Relaxed surfaces of FeCo5Al4 (R-3m)

Miller indices refer to the conventional cell with roughly a = 4.0 Å, c = 24.5 Å. A slab's termination, or an adsorbate's site, needn't be the most stable one. Unless it was free, the lattice is the bulk crystal's, which may come from another functional.

A (1 0 -1 10) slab (48 Al, 60 Co and 12 Fe atoms), relaxed in r2SCAN:
120
Lattice="4.0051 0 0 0 28.3583 0 0 0 24.1984" pbc="T T F"
Al 0 5.642 7.034
Al 0 19.821 7.034
Co 2.003 1.382 7.108
Al 0 2.821 7.062
Co 2.003 4.227 7.068
Co 2.003 7.058 7.096
Al 0 8.485 7.053
Co 2.003 9.901 7.092
Co 2.003 12.714 7.103
Al 0 14.136 7.074
Co 2.003 15.561 7.108
Al 0 17 7.062
Co 2.003 18.407 7.068
Co 2.003 21.238 7.096
Al 0 22.664 7.053
Co 2.003 24.08 7.092
Co 2.003 26.893 7.103
Al 0 28.315 7.074
Fe 0 11.296 7.193
Fe 0 25.475 7.193
Co 0 1.377 9.111
Al 2.003 2.811 9.068
Co 0 4.228 9.117
Al 2.003 5.63 9.058
Co 0 7.055 9.119
Al 2.003 8.454 9.078
Co 0 9.882 9.125
Al 2.003 11.306 9.098
Co 0 12.73 9.094
Fe 2.003 14.156 9.054
Co 0 15.557 9.111
Al 2.003 16.99 9.068
Co 0 18.407 9.117
Al 2.003 19.809 9.058
Co 0 21.234 9.119
Al 2.003 22.634 9.078
Co 0 24.061 9.125
Al 2.003 25.486 9.098
Co 0 26.909 9.094
Fe 2.003 28.336 9.054
Co 2.003 1.388 11.075
Fe 0 2.803 11.083
Co 2.003 4.206 11.107
Al 0 5.618 11.114
Co 2.003 7.038 11.1
Al 0 8.452 11.116
Co 2.003 9.869 11.096
Al 0 11.298 11.116
Co 2.003 12.72 11.09
Al 0 14.147 11.088
Co 2.003 15.567 11.075
Fe 0 16.982 11.083
Co 2.003 18.385 11.107
Al 0 19.797 11.114
Co 2.003 21.217 11.1
Al 0 22.631 11.116
Co 2.003 24.048 11.096
Al 0 25.477 11.116
Co 2.003 26.899 11.09
Al 0 28.326 11.088
Co 0 1.37 13.098
Al 2.003 2.79 13.084
Co 0 4.202 13.092
Fe 2.003 5.605 13.116
Co 0 7.02 13.123
Al 2.003 8.44 13.111
Co 0 9.867 13.108
Al 2.003 11.289 13.082
Co 0 12.718 13.103
Al 2.003 14.135 13.083
Co 0 15.55 13.098
Al 2.003 16.969 13.084
Co 0 18.381 13.092
Fe 2.003 19.784 13.116
Co 0 21.199 13.123
Al 2.003 22.62 13.111
Co 0 24.047 13.108
Al 2.003 25.468 13.082
Co 0 26.897 13.103
Al 2.003 28.314 13.083
Co 2.003 1.353 15.079
Al 0 2.778 15.14
Co 2.003 4.18 15.081
Al 0 5.597 15.13
Co 2.003 7.031 15.087
Fe 0 8.431 15.145
Co 2.003 9.857 15.105
Al 0 11.281 15.1
Co 2.003 12.705 15.073
Al 0 14.133 15.121
Co 2.003 15.532 15.079
Al 0 16.957 15.14
Co 2.003 18.359 15.081
Al 0 19.776 15.13
Co 2.003 21.21 15.087
Fe 0 22.61 15.145
Co 2.003 24.036 15.105
Al 0 25.46 15.1
Co 2.003 26.884 15.073
Al 0 28.312 15.121
Fe 2.003 11.291 17.005
Fe 2.003 25.47 17.005
Co 0 1.35 17.102
Co 0 4.181 17.131
Al 2.003 5.587 17.137
Co 0 7.026 17.09
Al 2.003 8.451 17.124
Co 0 9.873 17.095
Co 0 12.686 17.106
Al 2.003 14.102 17.145
Co 0 15.529 17.102
Co 0 18.36 17.131
Al 2.003 19.766 17.137
Co 0 21.205 17.09
Al 2.003 22.63 17.124
Co 0 24.052 17.095
Co 0 26.865 17.106
Al 2.003 28.281 17.145
Al 2.003 2.766 17.165
Al 2.003 16.945 17.165

A (11-20) slab (48 Al, 60 Co and 12 Fe atoms, net moment 2.9 μB), relaxed in r2SCAN:
120
Lattice="6.937 0 0 -2.3123 16.4168 0 0 0 24.1526" pbc="T T F"
Al 1.182 1.644 7.036
Al 5.77 3.28 7.022
Al 3.463 4.913 7.036
Al 1.136 6.565 7.031
Al 3.489 9.852 7.031
Al 1.161 11.504 7.036
Al -1.146 13.136 7.022
Al 3.443 14.773 7.036
Co 5.791 0.81 7.102
Co 3.468 2.451 7.095
Co 1.14 4.115 7.069
Co 5.776 5.747 7.073
Co 3.476 7.416 7.078
Co 1.148 9.001 7.078
Co -1.151 10.67 7.073
Co 3.485 12.301 7.069
Co 1.157 13.966 7.095
Co -1.166 15.606 7.102
Fe 3.468 0 7.16
Fe -1.156 8.208 7.166
Fe 2.312 8.208 9.042
Fe 0 0 9.058
Co 2.314 0.81 9.091
Al 4.634 1.641 9.075
Co -0.006 2.459 9.092
Al 2.302 3.293 9.053
Co 4.618 4.102 9.099
Al -0.006 4.914 9.062
Co 2.306 5.748 9.08
Al 4.614 6.562 9.07
Co 0.002 7.405 9.089
Co 4.623 9.011 9.089
Al 0.011 9.855 9.07
Co 2.318 10.669 9.08
Al 4.63 11.503 9.062
Co 0.007 12.315 9.099
Al 2.323 13.123 9.053
Co 4.63 13.958 9.092
Al -0.01 14.776 9.075
Co 2.311 15.607 9.091
Fe 3.468 0 11.082
Co 5.776 0.808 11.081
Al 1.145 1.63 11.082
Co 3.458 2.469 11.069
Al 5.777 3.284 11.079
Co 1.154 4.099 11.077
Al 3.465 4.928 11.079
Co 5.786 5.74 11.069
Al 1.159 6.576 11.085
Co 3.466 7.399 11.073
Fe -1.156 8.208 11.082
Co 1.158 9.017 11.073
Al 3.465 9.841 11.085
Co -1.161 10.677 11.069
Al 1.16 11.489 11.079
Co 3.471 12.318 11.077
Al -1.153 13.133 11.079
Co 1.167 13.948 11.069
Al 3.479 14.787 11.082
Co -1.151 15.609 11.081
Fe 0 0 13.071
Co 2.307 0.808 13.072
Al 4.614 1.63 13.07
Co -0.011 2.469 13.083
Al 2.309 3.284 13.073
Co 4.622 4.099 13.076
Al -0.004 4.928 13.074
Co 2.317 5.74 13.083
Al 4.628 6.576 13.068
Co -0.002 7.399 13.08
Fe 2.312 8.208 13.071
Co 4.627 9.017 13.08
Al -0.003 9.841 13.068
Co 2.307 10.677 13.083
Al 4.628 11.489 13.074
Co 0.003 12.318 13.076
Al 2.316 13.133 13.073
Co 4.635 13.948 13.083
Al 0.011 14.787 13.07
Co 2.317 15.609 13.072
Fe 3.468 0 15.095
Co 5.782 0.81 15.062
Al 1.166 1.641 15.078
Co 3.463 2.459 15.061
Al 5.77 3.293 15.099
Co 1.149 4.102 15.054
Al 3.463 4.914 15.091
Co 5.775 5.748 15.073
Al 1.145 6.562 15.082
Co 3.47 7.405 15.064
Fe -1.156 8.208 15.111
Co 1.154 9.011 15.064
Al 3.479 9.855 15.082
Co -1.15 10.669 15.073
Al 1.162 11.503 15.091
Co 3.475 12.315 15.054
Al -1.146 13.123 15.099
Co 1.162 13.958 15.061
Al 3.459 14.776 15.078
Co -1.157 15.607 15.062
Fe 0 0 16.993
Fe 2.312 8.208 16.986
Co 2.322 0.81 17.051
Al 4.65 1.644 17.117
Co -0.001 2.451 17.058
Al 2.302 3.28 17.131
Co 4.608 4.115 17.084
Al -0.005 4.913 17.117
Co 2.307 5.747 17.08
Al 4.604 6.565 17.122
Co 0.008 7.416 17.075
Co 4.617 9.001 17.075
Al 0.02 9.852 17.122
Co 2.318 10.67 17.08
Al 4.63 11.504 17.117
Co 0.016 12.301 17.084
Al 2.323 13.136 17.131
Co 4.625 13.966 17.058
Al -0.026 14.773 17.117
Co 2.302 15.606 17.051

A (10-17) slab (40 Al, 50 Co and 10 Fe atoms), relaxed in r2SCAN:
100
Lattice="4.0051 0 0 0 23.0544 0 0 0 26.4893" pbc="T T F"
Fe 0 22.995 7.265
Co 2.003 1.385 7.398
Co 0 13.03 7.475
Al 0 2.777 7.565
Al 2.003 14.427 7.588
Co 2.003 4.144 7.837
Co 0 15.752 7.897
Al 0 5.573 8.031
Al 2.003 17.155 8.049
Co 2.003 6.957 8.27
Co 0 18.525 8.339
Al 0 8.35 8.497
Al 2.003 19.925 8.461
Co 2.003 9.742 8.788
Co 0 21.254 8.842
Al 2.003 22.64 9.025
Al 0 11.15 9.057
Co 2.003 12.594 9.219
Co 0 1.018 9.306
Fe 2.003 2.441 9.545
Fe 0 14.004 9.582
Co 0 3.806 9.813
Co 2.003 15.391 9.861
Al 2.003 5.225 10.01
Al 0 16.786 10.063
Co 0 6.611 10.298
Co 2.003 18.169 10.319
Al 2.003 8.01 10.483
Al 0 19.528 10.547
Co 0 9.408 10.785
Co 2.003 20.929 10.788
Al 2.003 10.811 10.992
Al 0 22.318 11.037
Co 2.003 0.666 11.272
Co 0 12.205 11.287
Al 0 2.078 11.518
Al 2.003 13.605 11.499
Co 2.003 3.481 11.751
Co 0 15.022 11.784
Fe 0 4.872 11.991
Fe 2.003 16.419 12.036
Co 2.003 6.251 12.248
Co 0 17.79 12.296
Al 0 7.649 12.492
Al 2.003 19.184 12.529
Co 2.003 9.054 12.741
Co 0 20.586 12.76
Al 0 10.453 12.991
Al 2.003 21.98 13.001
Co 0 0.324 13.245
Co 2.003 11.851 13.245
Al 2.003 1.723 13.488
Al 0 13.25 13.499
Co 0 3.117 13.729
Co 2.003 14.649 13.749
Al 2.003 4.519 13.961
Al 0 16.054 13.997
Co 0 5.913 14.193
Co 2.003 17.452 14.241
Fe 2.003 7.284 14.453
Fe 0 18.83 14.498
Co 0 8.68 14.705
Co 2.003 20.222 14.738
Al 2.003 10.098 14.99
Al 0 21.625 14.971
Co 0 11.498 15.203
Co 2.003 23.037 15.217
Al 0 1.385 15.453
Al 2.003 12.892 15.497
Co 2.003 2.774 15.701
Co 0 14.296 15.705
Al 0 4.175 15.943
Al 2.003 15.693 16.006
Co 2.003 5.534 16.17
Co 0 17.092 16.191
Al 0 6.917 16.427
Al 2.003 18.478 16.48
Co 2.003 8.312 16.628
Co 0 19.898 16.676
Fe 0 9.699 16.908
Fe 2.003 21.263 16.944
Co 0 22.685 17.183
Co 2.003 11.109 17.27
Al 0 12.553 17.432
Al 2.003 1.063 17.464
Co 0 2.449 17.647
Co 2.003 13.961 17.701
Al 2.003 3.778 18.029
Al 0 15.353 17.992
Co 0 5.178 18.151
Co 2.003 16.746 18.219
Al 2.003 6.547 18.44
Al 0 18.131 18.458
Co 0 7.951 18.593
Co 2.003 19.559 18.652
Al 2.003 9.277 18.901
Al 0 20.926 18.924
Co 0 10.673 19.014
Co 2.003 22.318 19.092
Fe 0 0.709 19.224

A (0001) slab (16 Al, 20 Co and 4 Fe atoms, net moment 2.6 μB), relaxed in r2SCAN with the first 18 atoms held:
40
Lattice="4.0051 0 0 0 6.937 0 0 0 30.5568" pbc="T T F"
Co 0 0 11.997
Co 2.003 3.468 11.997
Fe 0 2.312 12.806
Fe 2.003 5.781 12.806
Co 2.003 1.156 13.616
Co 0 4.625 13.616
Al 0 0 14.437
Al 2.003 3.468 14.437
Co 0 2.312 15.278
Co 2.003 5.781 15.278
Al 2.003 1.156 16.089
Al 0 4.625 16.089
Co 0 0 16.911
Co 2.003 3.468 16.911
Al 0 2.312 17.733
Al 2.003 5.781 17.733
Co 2.003 1.156 18.543
Co 0 4.625 18.543
Co 0 0.068 7.305
Al 0 2.495 7.817
Al 2.003 5.598 7.804
Co 2.003 1.064 8.591
Co 0 4.688 8.726
Al 2.003 3.461 9.443
Al 0 6.933 9.627
Co 0 2.327 10.307
Co 2.003 5.763 10.368
Al 2.003 1.163 11.144
Al 0 4.615 11.165
Al 0 0.004 19.36
Al 2.003 3.461 19.396
Co 0 2.293 20.184
Co 2.003 5.796 20.171
Fe 0 4.609 20.946
Fe 2.003 1.172 21.108
Co 0 6.885 21.767
Co 2.003 3.537 21.891
Al 0 2.194 22.601
Al 2.003 5.949 22.648
Co 0 4.606 23.242
